Relaxed structures: Fm-3m CaO(100) on I4/mmm Na2HgO2(001)

1 cell of CaO(100) on 1 of Na2HgO2(001), with [01-1] along [010]; the film is strained by −1.2% and −1.2% in the plane and +0.8% along its normal. The learned potential PET-MAD placed the film on the substrate, for up to three pairs of terminations. DFT then relaxed up to 6 Å on each side of the interface, with the rest of the substrate held and the rest of the film rigid, and the same atoms of each slab alone.

The interface (8 Ca, 3 Hg, 6 Na and 14 O atoms), relaxed in r2SCAN+rVV10:
31
Lattice="3.349 0 0 0 3.349 0 0 0 50.4" pbc="T T F"
Na 1.682 1.675 6.779
O 0.01 3.348 7.099
Hg 0.006 0.002 9.091
O 3.346 3.348 11.074
Na 1.675 1.675 11.435
Na 0 0 13.361
O 1.675 1.675 13.731
Hg 1.675 1.675 15.726
O 1.675 1.675 17.721
Na 0 0 18.091
Na 1.673 1.677 20.022
O 3.348 0.003 20.39
Hg 0.003 0.009 22.366
O 0.008 0.016 24.341
Na 1.682 1.69 24.649
Ca 0.008 0.016 26.874
O 1.683 1.691 26.911
O 0.008 0.017 29.256
Ca 1.683 1.691 29.272
Ca 0.008 0.017 31.669
O 1.683 1.691 31.669
O 0.008 0.017 34.085
Ca 1.683 1.691 34.085
Ca 0.008 0.017 36.502
O 1.683 1.691 36.502
O 0.008 0.017 38.919
Ca 1.683 1.691 38.919
Ca 0.009 0.016 41.323
O 1.682 1.691 41.311
O 0.008 0.014 43.672
Ca 1.684 1.688 43.707

The slab of I4/mmm Na2HgO2(001) alone (3 Hg, 6 Na and 6 O atoms), relaxed in r2SCAN+rVV10:
15
Lattice="3.349 0 0 0 3.349 0 0 0 32" pbc="T T F"
Na 1.682 1.675 7.051
O 0.01 3.348 7.371
Hg 0.006 0.002 9.364
O 3.346 3.348 11.346
Na 1.675 1.675 11.707
Na 0 0 13.633
O 1.675 1.675 14.003
Hg 1.675 1.675 15.998
O 1.675 1.675 17.993
Na 0 0 18.363
Na 1.674 1.675 20.294
O 0.001 0.001 20.671
Hg 0 3.348 22.648
O 3.348 3.346 24.63
Na 1.674 1.671 24.957

The strained slab of Fm-3m CaO(100) alone (8 Ca and 8 O atoms), relaxed in r2SCAN+rVV10:
16
Lattice="3.349 0 0 0 3.349 0 0 0 30.24" pbc="T T F"
Ca 0.011 0.019 6.717
O 1.686 1.693 6.741
O 0.011 0.019 9.084
Ca 1.686 1.694 9.094
Ca 0.011 0.02 11.495
O 1.686 1.694 11.495
O 0.011 0.02 13.912
Ca 1.686 1.694 13.912
Ca 0.011 0.02 16.329
O 1.686 1.694 16.329
O 0.011 0.02 18.745
Ca 1.686 1.694 18.745
Ca 0.012 0.019 21.149
O 1.685 1.694 21.137
O 0.011 0.017 23.498
Ca 1.687 1.691 23.533
